Relaxed surfaces of YCu3O4 (Pm-3n)

Miller indices refer to the conventional cell with roughly a = 5.6 Å. A slab's termination, or an adsorbate's site, needn't be the most stable one. Unless it was free, the lattice is the bulk crystal's, which may come from another functional.

A (110) slab with OH added as an adsorbate (Cu36HO49Y12, net moment 0.1 μB), relaxed in r2SCAN with the first 48 atoms held:
98
Lattice="7.9094 0 0 -0.0126 11.1899 0 0 0 26.1976" pbc="T T F"
O 4.116 1.397 6.574
Cu 5.931 1.38 6.567
O 7.751 1.37 6.574
O 4.108 4.164 6.591
Cu 5.923 4.175 6.58
O 7.743 4.195 6.583
O 4.11 6.992 6.574
Cu 5.925 6.975 6.567
O 7.744 6.965 6.574
O 4.102 9.759 6.591
Cu 5.917 9.77 6.58
O 7.736 9.79 6.583
Cu 3.098 2.777 7.319
Cu 0.843 5.583 7.315
Cu 3.092 8.372 7.319
Cu 0.837 11.178 7.315
Y 0.081 2.785 8.24
Y 3.862 5.584 8.245
Y 0.075 8.38 8.24
Y 3.856 11.179 8.245
O 1.967 1.378 8.316
O 1.966 4.186 8.335
O 1.961 6.973 8.316
O 1.96 9.781 8.335
O 5.931 1.397 8.56
O 5.93 4.205 8.584
O 5.924 6.992 8.56
O 5.924 9.8 8.584
Cu 4.948 2.798 9.442
Cu 4.942 8.393 9.442
Cu 6.918 0.003 9.452
Cu 6.912 5.598 9.452
O 0.011 1.387 10.364
Cu 1.98 1.402 10.366
O 3.949 1.412 10.358
O 0 4.183 10.381
Cu 1.968 4.193 10.373
O 3.937 4.208 10.375
O 0.005 6.982 10.364
Cu 1.974 6.997 10.366
O 3.942 7.007 10.358
O -0.006 9.778 10.381
Cu 1.962 9.788 10.373
O 3.931 9.803 10.375
Cu 4.937 0 11.357
Cu 6.915 2.792 11.357
Cu 4.931 5.594 11.357
Cu 6.909 8.387 11.357
O 5.933 1.397 12.232
Y 7.867 0.002 12.348
Y 3.958 2.796 12.345
O 5.924 4.189 12.261
O 5.928 6.99 12.266
O 5.924 9.785 12.281
O 1.953 1.374 12.378
O 1.952 4.197 12.361
Y 7.862 5.588 12.354
O 1.991 6.989 12.406
Y 4.008 8.387 12.378
O 1.986 9.787 12.391
Cu 0.924 2.792 13.342
Cu 3.018 5.608 13.34
Cu 0.948 8.391 13.342
Cu 3.007 11.169 13.336
O 4.004 1.395 14.277
O 4.01 4.195 14.342
Cu 5.884 1.363 14.362
O 7.755 1.358 14.378
Cu 5.89 4.212 14.391
O 7.762 4.225 14.384
O 7.826 6.99 14.418
O 4.067 9.809 14.447
O 7.818 9.786 14.416
O 4.083 7.006 14.469
Cu 5.95 6.996 14.492
Cu 5.937 9.8 14.481
Cu 2.931 2.8 15.262
Cu 0.911 5.604 15.318
Cu 0.911 11.166 15.303
Cu 3.094 8.42 15.386
O 1.854 1.381 16.15
O 1.864 4.218 16.206
O 2.046 6.972 16.217
Y 0.19 2.79 16.259
Y 3.702 5.442 16.324
Y 0.355 8.395 16.285
O 2.041 9.838 16.252
Y 3.744 0.224 16.371
H 5.096 2.719 16.646
O 4.175 2.542 16.878
O 4.907 5.565 18.045
Cu 6.054 6.933 18.005
Cu 6.045 9.655 18.028
O 7.131 2.72 18.128
Cu 6.064 4.181 18.132
O 7.215 8.296 18.093
O 4.924 11.031 18.079
Cu 6.105 1.224 18.165

A (110) slab with OH added as an adsorbate (Cu36HO49Y12, net moment 0.8 μB), relaxed in r2SCAN with the first 48 atoms held:
98
Lattice="7.9094 0 0 -0.0126 11.1899 0 0 0 26.1976" pbc="T T F"
O 4.116 1.397 6.574
Cu 5.931 1.38 6.567
O 7.751 1.37 6.574
O 4.108 4.164 6.591
Cu 5.923 4.175 6.58
O 7.743 4.195 6.583
O 4.11 6.992 6.574
Cu 5.925 6.975 6.567
O 7.744 6.965 6.574
O 4.102 9.759 6.591
Cu 5.917 9.77 6.58
O 7.736 9.79 6.583
Cu 3.098 2.777 7.319
Cu 0.843 5.583 7.315
Cu 3.092 8.372 7.319
Cu 0.837 11.178 7.315
Y 0.081 2.785 8.24
Y 3.862 5.584 8.245
Y 0.075 8.38 8.24
Y 3.856 11.179 8.245
O 1.967 1.378 8.316
O 1.966 4.186 8.335
O 1.961 6.973 8.316
O 1.96 9.781 8.335
O 5.931 1.397 8.56
O 5.93 4.205 8.584
O 5.924 6.992 8.56
O 5.924 9.8 8.584
Cu 4.948 2.798 9.442
Cu 4.942 8.393 9.442
Cu 6.918 0.003 9.452
Cu 6.912 5.598 9.452
O 0.011 1.387 10.364
Cu 1.98 1.402 10.366
O 3.949 1.412 10.358
O 0 4.183 10.381
Cu 1.968 4.193 10.373
O 3.937 4.208 10.375
O 0.005 6.982 10.364
Cu 1.974 6.997 10.366
O 3.942 7.007 10.358
O -0.006 9.778 10.381
Cu 1.962 9.788 10.373
O 3.931 9.803 10.375
Cu 4.937 0 11.357
Cu 6.915 2.792 11.357
Cu 4.931 5.594 11.357
Cu 6.909 8.387 11.357
O 5.931 1.398 12.261
O 5.936 4.192 12.273
Y 7.901 5.581 12.342
O 1.956 6.992 12.337
O 5.953 6.991 12.331
Y 3.941 8.403 12.327
O 5.915 9.778 12.275
O 1.97 1.397 12.384
Y 4.002 2.799 12.353
O 1.999 4.193 12.382
O 1.927 9.784 12.366
Y 7.836 11.179 12.371
Cu 2.997 0.019 13.291
Cu 0.946 2.782 13.343
Cu 3.027 5.595 13.299
Cu 0.932 8.388 13.343
O 3.973 7.028 14.249
Cu 5.926 7.058 14.326
O 3.959 9.821 14.335
O 4.038 1.436 14.411
O 7.795 1.361 14.433
Cu 5.975 4.147 14.426
O 4.103 4.212 14.438
O 7.85 4.188 14.406
O 0.006 6.926 14.354
Cu 5.865 9.825 14.438
O 7.751 9.761 14.433
Cu 5.915 1.384 14.475
Cu 1.048 5.544 15.288
Cu 2.969 8.388 15.289
Cu 3.056 2.821 15.362
Cu 0.824 11.137 15.388
O 1.949 1.383 16.23
O 2.04 6.946 16.221
Y 3.592 11.133 16.194
Y 0.287 2.791 16.265
O 2.053 4.205 16.269
Y 3.883 5.662 16.269
O 5.85 7.266 16.272
Y 0.208 8.182 16.304
O 1.852 9.742 16.267
Cu 5.33 8.865 16.984
Cu 6.039 0.7 17.741
O 4.928 10.456 17.726
O 6.984 2.213 17.907
Cu 5.845 3.613 17.959
O 4.865 5.107 18.073
Cu 6.321 6.206 18.22
O 7.72 7.43 18.362
H 0.408 7.3 19.101

A (110) slab with O added as an adsorbate (Cu36O49Y12, net moment 0.2 μB), relaxed in r2SCAN with the first 48 atoms held:
97
Lattice="7.9094 0 0 -0.0126 11.1899 0 0 0 26.1976" pbc="T T F"
O 4.116 1.397 6.574
Cu 5.931 1.38 6.567
O 7.751 1.37 6.574
O 4.108 4.164 6.591
Cu 5.923 4.175 6.58
O 7.743 4.195 6.583
O 4.11 6.992 6.574
Cu 5.925 6.975 6.567
O 7.744 6.965 6.574
O 4.102 9.759 6.591
Cu 5.917 9.77 6.58
O 7.736 9.79 6.583
Cu 3.098 2.777 7.319
Cu 0.843 5.583 7.315
Cu 3.092 8.372 7.319
Cu 0.837 11.178 7.315
Y 0.081 2.785 8.24
Y 3.862 5.584 8.245
Y 0.075 8.38 8.24
Y 3.856 11.179 8.245
O 1.967 1.378 8.316
O 1.966 4.186 8.335
O 1.961 6.973 8.316
O 1.96 9.781 8.335
O 5.931 1.397 8.56
O 5.93 4.205 8.584
O 5.924 6.992 8.56
O 5.924 9.8 8.584
Cu 4.948 2.798 9.442
Cu 4.942 8.393 9.442
Cu 6.918 0.003 9.452
Cu 6.912 5.598 9.452
O 0.011 1.387 10.364
Cu 1.98 1.402 10.366
O 3.949 1.412 10.358
O 0 4.183 10.381
Cu 1.968 4.193 10.373
O 3.937 4.208 10.375
O 0.005 6.982 10.364
Cu 1.974 6.997 10.366
O 3.942 7.007 10.358
O -0.006 9.778 10.381
Cu 1.962 9.788 10.373
O 3.931 9.803 10.375
Cu 4.937 0 11.357
Cu 6.915 2.792 11.357
Cu 4.931 5.594 11.357
Cu 6.909 8.387 11.357
O 5.96 6.981 12.217
O 5.917 1.4 12.256
O 5.922 4.189 12.264
Y 3.992 8.387 12.331
O 5.917 9.784 12.341
O 1.969 1.38 12.387
Y 3.966 2.808 12.376
O 1.959 4.218 12.382
Y 7.852 5.594 12.35
O 1.954 6.967 12.411
O 1.987 9.763 12.361
Y 7.859 11.165 12.367
Cu 0.904 2.773 13.311
Cu 3.003 11.169 13.333
Cu 3.013 5.605 13.427
Cu 0.96 8.345 13.385
O 4.106 7.061 14.153
O 3.955 4.127 14.286
O 7.888 9.765 14.265
O 7.737 1.29 14.386
O 3.98 1.431 14.439
Cu 5.859 1.354 14.418
O 7.734 4.139 14.384
Cu 5.82 4.225 14.445
O 7.828 6.891 14.416
O 4.05 9.799 14.417
Cu 5.933 6.87 14.462
Cu 5.98 9.662 14.463
Cu 0.976 5.473 15.208
Cu 3.129 8.294 15.257
Cu 0.881 11.08 15.314
Cu 2.96 2.886 15.38
O 2.143 6.814 15.898
O 1.847 1.372 16.224
Y 0.09 2.735 16.189
O 1.994 9.69 16.24
Y 3.577 0.049 16.255
O 1.794 4.123 16.383
O 6.256 8.81 16.406
Y 0.452 8.134 16.574
Cu 5.32 7.401 17.098
Cu 5.746 10.147 17.495
Cu 5.635 4.646 17.745
O 6.741 3.223 17.814
Y 2.416 5.74 17.784
Cu 5.685 1.769 17.913
O 4.514 6.046 17.947
O 4.697 0.291 18.092
O 0.88 7.028 18.258

A (110) slab with O added as an adsorbate (Cu36O49Y12, net moment 0.2 μB), relaxed in r2SCAN with the first 48 atoms held:
97
Lattice="7.9094 0 0 -0.0126 11.1899 0 0 0 26.1976" pbc="T T F"
O 4.116 1.397 6.574
Cu 5.931 1.38 6.567
O 7.751 1.37 6.574
O 4.108 4.164 6.591
Cu 5.923 4.175 6.58
O 7.743 4.195 6.583
O 4.11 6.992 6.574
Cu 5.925 6.975 6.567
O 7.744 6.965 6.574
O 4.102 9.759 6.591
Cu 5.917 9.77 6.58
O 7.736 9.79 6.583
Cu 3.098 2.777 7.319
Cu 0.843 5.583 7.315
Cu 3.092 8.372 7.319
Cu 0.837 11.178 7.315
Y 0.081 2.785 8.24
Y 3.862 5.584 8.245
Y 0.075 8.38 8.24
Y 3.856 11.179 8.245
O 1.967 1.378 8.316
O 1.966 4.186 8.335
O 1.961 6.973 8.316
O 1.96 9.781 8.335
O 5.931 1.397 8.56
O 5.93 4.205 8.584
O 5.924 6.992 8.56
O 5.924 9.8 8.584
Cu 4.948 2.798 9.442
Cu 4.942 8.393 9.442
Cu 6.918 0.003 9.452
Cu 6.912 5.598 9.452
O 0.011 1.387 10.364
Cu 1.98 1.402 10.366
O 3.949 1.412 10.358
O 0 4.183 10.381
Cu 1.968 4.193 10.373
O 3.937 4.208 10.375
O 0.005 6.982 10.364
Cu 1.974 6.997 10.366
O 3.942 7.007 10.358
O -0.006 9.778 10.381
Cu 1.962 9.788 10.373
O 3.931 9.803 10.375
Cu 4.937 0 11.357
Cu 6.915 2.792 11.357
Cu 4.931 5.594 11.357
Cu 6.909 8.387 11.357
O 5.93 1.409 12.313
Y 3.977 2.803 12.341
O 5.924 4.19 12.276
O 5.92 6.988 12.261
Y 3.978 8.385 12.348
O 1.986 9.801 12.343
O 5.923 9.772 12.325
Y 0.003 11.182 12.315
O 2 1.382 12.351
O 1.956 4.195 12.377
Y 7.843 5.596 12.36
O 1.957 6.988 12.398
Cu 0.945 2.805 13.309
Cu 3.003 5.593 13.332
Cu 0.941 8.382 13.318
Cu 3.008 11.189 13.323
Cu 5.942 1.283 14.322
O 3.996 1.442 14.324
O 7.887 1.397 14.29
O 3.982 9.745 14.337
O 7.874 9.778 14.311
O 4.018 4.188 14.417
O 7.761 4.2 14.435
O 4.016 7.003 14.423
O 7.757 6.971 14.437
Cu 5.926 9.893 14.352
Cu 5.89 4.216 14.459
Cu 5.889 6.974 14.464
Cu 2.968 2.79 15.288
Cu 2.966 8.398 15.3
Cu 0.972 11.176 15.257
Cu 0.852 5.583 15.37
O 5.978 0.037 15.778
O 1.983 1.383 16.193
Y 0.213 2.719 16.243
O 1.91 4.171 16.246
O 1.91 7.002 16.228
Y 0.21 8.446 16.25
O 1.975 9.792 16.221
Y 3.786 0.001 16.344
Y 3.621 5.588 16.267
Cu 5.872 4.146 17.944
Cu 5.867 7.022 17.949
O 6.946 2.71 17.983
O 4.794 5.582 18.008
O 6.936 8.462 17.985
Cu 5.765 1.357 18.193
Cu 5.75 9.81 18.191
O 4.571 11.178 18.32

A (110) slab with O added as an adsorbate (Cu36O49Y12, net moment 0.2 μB), relaxed in r2SCAN with the first 48 atoms held:
97
Lattice="7.9094 0 0 -0.0126 11.1899 0 0 0 26.1976" pbc="T T F"
O 4.116 1.397 6.574
Cu 5.931 1.38 6.567
O 7.751 1.37 6.574
O 4.108 4.164 6.591
Cu 5.923 4.175 6.58
O 7.743 4.195 6.583
O 4.11 6.992 6.574
Cu 5.925 6.975 6.567
O 7.744 6.965 6.574
O 4.102 9.759 6.591
Cu 5.917 9.77 6.58
O 7.736 9.79 6.583
Cu 3.098 2.777 7.319
Cu 0.843 5.583 7.315
Cu 3.092 8.372 7.319
Cu 0.837 11.178 7.315
Y 0.081 2.785 8.24
Y 3.862 5.584 8.245
Y 0.075 8.38 8.24
Y 3.856 11.179 8.245
O 1.967 1.378 8.316
O 1.966 4.186 8.335
O 1.961 6.973 8.316
O 1.96 9.781 8.335
O 5.931 1.397 8.56
O 5.93 4.205 8.584
O 5.924 6.992 8.56
O 5.924 9.8 8.584
Cu 4.948 2.798 9.442
Cu 4.942 8.393 9.442
Cu 6.918 0.003 9.452
Cu 6.912 5.598 9.452
O 0.011 1.387 10.364
Cu 1.98 1.402 10.366
O 3.949 1.412 10.358
O 0 4.183 10.381
Cu 1.968 4.193 10.373
O 3.937 4.208 10.375
O 0.005 6.982 10.364
Cu 1.974 6.997 10.366
O 3.942 7.007 10.358
O -0.006 9.778 10.381
Cu 1.962 9.788 10.373
O 3.931 9.803 10.375
Cu 4.937 0 11.357
Cu 6.915 2.792 11.357
Cu 4.931 5.594 11.357
Cu 6.909 8.387 11.357
Y 7.907 0.014 12.331
O 5.939 1.393 12.256
O 5.929 4.19 12.285
O 5.918 6.996 12.255
Y 3.946 8.375 12.326
O 1.971 9.794 12.323
O 5.923 9.783 12.332
O 2.006 1.396 12.404
Y 4.004 2.793 12.36
O 1.97 4.194 12.382
Y 7.847 5.594 12.369
O 1.946 6.984 12.401
Cu 0.949 2.809 13.349
Cu 3 5.576 13.34
Cu 0.929 8.387 13.319
Cu 3.013 11.186 13.312
O 3.958 9.743 14.269
Cu 5.921 9.785 14.298
O 7.885 9.827 14.269
O 4.101 1.389 14.439
Cu 5.973 1.439 14.428
O 7.851 1.39 14.403
O 4.041 4.173 14.439
O 7.798 4.206 14.447
Cu 5.867 6.932 14.431
O 3.991 6.985 14.4
O 7.737 6.981 14.45
Cu 5.919 4.19 14.485
Cu 2.908 8.387 15.26
Cu 1.005 11.181 15.269
Cu 3.057 2.77 15.363
Cu 0.865 5.605 15.376
O 2.052 1.353 16.224
O 1.879 7.02 16.225
O 1.96 9.785 16.223
O 5.92 9.791 16.166
Y 0.298 2.744 16.278
O 1.965 4.189 16.255
Y 3.632 5.632 16.277
Y 0.085 8.499 16.277
Y 3.837 11.066 16.277
O 7.022 2.769 18.018
Cu 5.92 4.187 17.957
O 4.818 5.604 18.016
Cu 5.857 1.408 18.115
Cu 5.983 6.966 18.113
Cu 5.914 9.782 18.116
O 7.087 8.375 18.22
O 4.74 11.188 18.222

A (110) slab with CO added as an adsorbate (CCu36O49Y12, net moment 0.5 μB), relaxed in r2SCAN with the first 48 atoms held:
98
Lattice="7.9094 0 0 -0.0126 11.1899 0 0 0 26.1976" pbc="T T F"
Cu 5.926 1.397 5.699
O 7.047 2.797 5.653
Cu 5.923 4.195 5.703
O 4.799 5.592 5.652
Cu 5.92 6.992 5.7
O 7.039 8.392 5.653
Cu 5.916 9.79 5.703
O 4.792 11.187 5.652
Y 3.694 0.003 7.438
Y 0.245 2.794 7.441
O 1.963 4.2 7.438
Y 3.687 5.598 7.438
Y 0.239 8.389 7.442
O 1.957 9.795 7.438
O 1.968 1.396 7.461
O 1.962 6.991 7.461
Cu 3.008 2.804 8.359
Cu 0.92 5.59 8.354
Cu 3.001 8.399 8.359
Cu 0.914 11.185 8.354
O 4.035 1.416 9.285
Cu 5.925 1.394 9.261
O 7.814 1.379 9.283
O 4.037 4.186 9.277
Cu 5.923 4.198 9.253
O 7.81 4.21 9.277
O 4.028 7.011 9.285
Cu 5.918 6.989 9.261
O 7.808 6.974 9.283
O 4.03 9.781 9.277
Cu 5.917 9.793 9.253
O 7.804 9.805 9.277
Cu 2.972 0 10.358
Cu 0.988 2.803 10.358
Cu 2.966 5.595 10.358
Cu 0.982 8.398 10.358
Y 0 0 11.349
O 1.977 1.4 11.349
Y 3.952 2.797 11.349
O 1.974 4.201 11.332
O 5.926 4.195 11.349
Y -0.006 5.595 11.349
O 1.971 6.995 11.349
Y 3.945 8.392 11.349
O 1.967 9.796 11.332
O 5.92 9.79 11.349
O 5.929 1.394 11.366
O 5.923 6.989 11.366
Cu 6.913 2.798 12.34
Cu 4.93 5.589 12.342
Cu 6.9 8.393 12.337
Cu 4.926 11.18 12.343
O 0.011 9.804 13.249
O 0.044 1.389 13.261
O 3.931 1.425 13.269
O 0.029 4.219 13.252
O 3.904 4.182 13.258
O 0.034 6.992 13.254
O 3.916 7.024 13.271
O 3.893 9.772 13.267
Cu 1.99 1.397 13.36
Cu 1.971 4.212 13.352
Cu 1.977 6.995 13.356
Cu 1.955 9.808 13.352
Cu 6.928 0.017 14.219
Cu 4.94 2.803 14.222
Cu 6.925 5.614 14.207
Cu 4.931 8.399 14.23
O 5.943 1.417 15.111
O 5.938 4.213 15.065
O 5.919 6.984 15.101
O 5.903 9.823 15.095
O 1.983 1.396 15.374
Y 0.089 2.801 15.44
O 1.979 4.202 15.353
Y 3.893 5.608 15.44
O 1.947 6.984 15.366
Y 0.043 8.394 15.419
O 1.944 9.804 15.356
Y 3.881 11.182 15.442
Cu 0.858 0.002 16.354
Cu 3.117 2.795 16.362
Cu 0.851 5.601 16.351
Cu 3.053 8.39 16.375
O 4.14 1.412 17.099
Cu 5.951 1.401 17.096
O 7.768 1.389 17.099
O 4.131 4.186 17.083
Cu 5.941 4.194 17.083
O 7.758 4.215 17.085
O 4.065 7.001 17.094
O 7.751 6.977 17.082
O 4.049 9.785 17.089
O 7.739 9.813 17.069
Cu 5.909 7.082 17.195
Cu 5.896 9.688 17.173
C 5.934 8.412 18.668
O 5.928 8.404 19.809

A (110) slab with CO added as an adsorbate (CCu36O49Y12, net moment 0.1 μB), relaxed in r2SCAN with the first 48 atoms held:
98
Lattice="7.9094 0 0 -0.0126 11.1899 0 0 0 26.1976" pbc="T T F"
Cu 5.926 1.397 5.699
O 7.047 2.797 5.653
Cu 5.923 4.195 5.703
O 4.799 5.592 5.652
Cu 5.92 6.992 5.7
O 7.039 8.392 5.653
Cu 5.916 9.79 5.703
O 4.792 11.187 5.652
Y 3.694 0.003 7.438
Y 0.245 2.794 7.441
O 1.963 4.2 7.438
Y 3.687 5.598 7.438
Y 0.239 8.389 7.442
O 1.957 9.795 7.438
O 1.968 1.396 7.461
O 1.962 6.991 7.461
Cu 3.008 2.804 8.359
Cu 0.92 5.59 8.354
Cu 3.001 8.399 8.359
Cu 0.914 11.185 8.354
O 4.035 1.416 9.285
Cu 5.925 1.394 9.261
O 7.814 1.379 9.283
O 4.037 4.186 9.277
Cu 5.923 4.198 9.253
O 7.81 4.21 9.277
O 4.028 7.011 9.285
Cu 5.918 6.989 9.261
O 7.808 6.974 9.283
O 4.03 9.781 9.277
Cu 5.917 9.793 9.253
O 7.804 9.805 9.277
Cu 2.972 0 10.358
Cu 0.988 2.803 10.358
Cu 2.966 5.595 10.358
Cu 0.982 8.398 10.358
Y 0 0 11.349
O 1.977 1.4 11.349
Y 3.952 2.797 11.349
O 1.974 4.201 11.332
O 5.926 4.195 11.349
Y -0.006 5.595 11.349
O 1.971 6.995 11.349
Y 3.945 8.392 11.349
O 1.967 9.796 11.332
O 5.92 9.79 11.349
O 5.929 1.394 11.366
O 5.923 6.989 11.366
Cu 6.906 2.799 12.331
Cu 6.908 8.395 12.342
Cu 4.928 5.588 12.35
Cu 4.924 11.182 12.354
O 0.03 1.4 13.228
O 0.013 4.215 13.222
Cu 1.99 1.346 13.32
O 3.95 1.435 13.292
O 3.912 4.176 13.277
Cu 1.96 4.263 13.316
O 0.04 6.986 13.264
O 3.913 7.021 13.269
O 0.022 9.813 13.264
O 3.889 9.776 13.255
Cu 1.983 7.007 13.368
Cu 1.965 9.794 13.372
Cu 6.919 0.034 14.204
Cu 4.99 2.805 14.228
Cu 6.912 5.609 14.195
Cu 4.917 8.403 14.207
O 5.97 1.424 15.149
O 5.951 4.217 15.102
O 5.914 7.007 15.071
O 5.899 9.823 15.05
O 1.909 1.216 15.232
O 1.914 4.356 15.235
O 1.976 7.036 15.398
Y 0.017 8.396 15.431
O 1.985 9.725 15.394
Y 3.884 0.128 15.522
Y 0.232 2.787 15.453
Y 3.879 5.475 15.498
Cu 0.862 5.638 16.303
Cu 3.069 8.381 16.321
Cu 0.857 11.137 16.323
O 0.009 1.387 17.128
O 7.896 4.212 17.099
Cu 6.085 4.266 17.148
O 4.066 7.037 17.069
Cu 5.895 7.001 17.107
O 7.718 6.959 17.081
O 4.05 9.728 17.072
Cu 5.876 9.754 17.094
O 7.697 9.806 17.081
Cu 6.11 1.309 17.168
O 4.316 1.296 17.287
O 4.292 4.274 17.259
Cu 3.402 2.801 17.987
C 1.996 2.733 19.091
O 1.159 2.702 19.854

A (110) slab with CO added as an adsorbate (CCu36O49Y12, net moment 1.7 μB), relaxed in r2SCAN with the first 48 atoms held:
98
Lattice="7.9094 0 0 -0.0126 11.1899 0 0 0 26.1976" pbc="T T F"
Cu 5.926 1.397 5.699
O 7.047 2.797 5.653
Cu 5.923 4.195 5.703
O 4.799 5.592 5.652
Cu 5.92 6.992 5.7
O 7.039 8.392 5.653
Cu 5.916 9.79 5.703
O 4.792 11.187 5.652
Y 3.694 0.003 7.438
Y 0.245 2.794 7.441
O 1.963 4.2 7.438
Y 3.687 5.598 7.438
Y 0.239 8.389 7.442
O 1.957 9.795 7.438
O 1.968 1.396 7.461
O 1.962 6.991 7.461
Cu 3.008 2.804 8.359
Cu 0.92 5.59 8.354
Cu 3.001 8.399 8.359
Cu 0.914 11.185 8.354
O 4.035 1.416 9.285
Cu 5.925 1.394 9.261
O 7.814 1.379 9.283
O 4.037 4.186 9.277
Cu 5.923 4.198 9.253
O 7.81 4.21 9.277
O 4.028 7.011 9.285
Cu 5.918 6.989 9.261
O 7.808 6.974 9.283
O 4.03 9.781 9.277
Cu 5.917 9.793 9.253
O 7.804 9.805 9.277
Cu 2.972 0 10.358
Cu 0.988 2.803 10.358
Cu 2.966 5.595 10.358
Cu 0.982 8.398 10.358
Y 0 0 11.349
O 1.977 1.4 11.349
Y 3.952 2.797 11.349
O 1.974 4.201 11.332
O 5.926 4.195 11.349
Y -0.006 5.595 11.349
O 1.971 6.995 11.349
Y 3.945 8.392 11.349
O 1.967 9.796 11.332
O 5.92 9.79 11.349
O 5.929 1.394 11.366
O 5.923 6.989 11.366
Cu 6.919 2.796 12.349
Cu 4.929 5.589 12.32
Cu 6.896 8.393 12.338
Cu 4.93 11.177 12.345
O 3.902 7.021 13.246
O -0.008 9.804 13.247
O 0.05 1.382 13.279
O 3.95 1.4 13.302
O 0.031 4.226 13.264
O 3.919 4.192 13.302
O 0.019 7.004 13.291
Cu 1.964 6.989 13.34
Cu 1.943 9.842 13.317
O 3.884 9.769 13.252
Cu 2.004 1.394 13.372
Cu 1.971 4.197 13.36
Cu 6.912 0.001 14.222
Cu 4.971 2.775 14.23
Cu 6.904 5.626 14.225
Cu 4.885 8.394 14.238
O 5.972 1.394 15.134
O 5.962 4.19 15.073
O 5.831 6.99 15.144
O 5.86 9.798 15.117
O 1.94 9.922 15.235
Y 3.978 5.552 15.312
O 2.009 6.88 15.325
O 2.052 1.425 15.398
O 2.021 4.166 15.387
Y 0.095 2.816 15.452
Y 7.734 8.421 15.465
Y 3.984 11.146 15.493
Cu 2.754 8.301 16.235
Cu 1.005 0.058 16.277
Cu 3.191 2.827 16.423
Cu 0.937 5.556 16.359
Cu 6.043 1.304 17.148
O 7.868 1.349 17.099
O 4.213 1.379 17.118
O 7.789 4.213 17.111
O 4.148 4.346 17.092
Cu 5.978 4.339 17.146
O 0.013 6.977 17.097
O 0.219 9.836 17.1
O 3.665 9.553 17.3
Cu 6.228 6.986 17.691
O 4.481 7.614 17.981
C 4.458 8.902 18.107
Cu 6.686 9.95 18.106
O 5.137 9.536 18.979

A (110) slab with CO2H added as an adsorbate (CCu36HO50Y12, net moment 0.3 μB), relaxed in r2SCAN with the first 48 atoms held:
100
Lattice="7.9094 0 0 -0.0126 11.1899 0 0 0 26.1976" pbc="T T F"
Cu 5.926 1.397 5.699
O 7.047 2.797 5.653
Cu 5.923 4.195 5.703
O 4.799 5.592 5.652
Cu 5.92 6.992 5.7
O 7.039 8.392 5.653
Cu 5.916 9.79 5.703
O 4.792 11.187 5.652
Y 3.694 0.003 7.438
Y 0.245 2.794 7.441
O 1.963 4.2 7.438
Y 3.687 5.598 7.438
Y 0.239 8.389 7.442
O 1.957 9.795 7.438
O 1.968 1.396 7.461
O 1.962 6.991 7.461
Cu 3.008 2.804 8.359
Cu 0.92 5.59 8.354
Cu 3.001 8.399 8.359
Cu 0.914 11.185 8.354
O 4.035 1.416 9.285
Cu 5.925 1.394 9.261
O 7.814 1.379 9.283
O 4.037 4.186 9.277
Cu 5.923 4.198 9.253
O 7.81 4.21 9.277
O 4.028 7.011 9.285
Cu 5.918 6.989 9.261
O 7.808 6.974 9.283
O 4.03 9.781 9.277
Cu 5.917 9.793 9.253
O 7.804 9.805 9.277
Cu 2.972 0 10.358
Cu 0.988 2.803 10.358
Cu 2.966 5.595 10.358
Cu 0.982 8.398 10.358
Y 0 0 11.349
O 1.977 1.4 11.349
Y 3.952 2.797 11.349
O 1.974 4.201 11.332
O 5.926 4.195 11.349
Y -0.006 5.595 11.349
O 1.971 6.995 11.349
Y 3.945 8.392 11.349
O 1.967 9.796 11.332
O 5.92 9.79 11.349
O 5.929 1.394 11.366
O 5.923 6.989 11.366
Cu 6.912 2.796 12.337
Cu 4.926 5.591 12.33
Cu 6.907 8.399 12.34
Cu 4.92 11.182 12.346
O 0.018 6.983 13.249
O 0.043 1.388 13.26
O 3.922 1.433 13.267
O 0.022 4.212 13.257
O 3.894 4.202 13.288
Cu 1.961 6.95 13.341
O 3.911 7.022 13.278
O 0.046 9.805 13.282
O 3.911 9.773 13.297
Cu 1.991 1.392 13.363
Cu 1.964 4.197 13.361
Cu 1.978 9.795 13.395
Cu 6.935 0.003 14.202
Cu 4.939 2.797 14.209
Cu 6.891 5.611 14.195
Cu 4.958 8.412 14.223
O 5.942 1.401 15.086
O 5.911 4.206 15.054
O 5.889 7 15.115
O 5.97 9.805 15.098
O 1.931 6.838 15.299
O 1.969 1.405 15.372
Y 0.045 2.764 15.422
O 1.98 4.178 15.387
Y 3.935 5.653 15.361
Y 0.062 8.356 15.416
O 1.967 9.852 15.509
Y 3.928 11.175 15.464
Cu 0.897 5.537 16.285
Cu 0.862 0.012 16.388
Cu 3.095 2.828 16.373
Cu 5.928 1.406 17.137
O 7.743 1.377 17.107
O 4.117 1.462 17.091
O 7.799 4.216 17.07
O 4.122 4.266 17.147
O 7.871 6.901 17.073
Cu 5.982 4.269 17.152
Cu 2.528 9.082 17.226
O 7.874 9.716 17.151
Cu 6.03 9.787 17.221
O 4.219 9.888 17.172
Cu 6.088 6.823 17.317
O 4.205 6.95 17.318
H 3.662 4.966 18.249
C 3.351 6.844 18.331
O 2.639 7.824 18.64
O 3.239 5.708 18.92
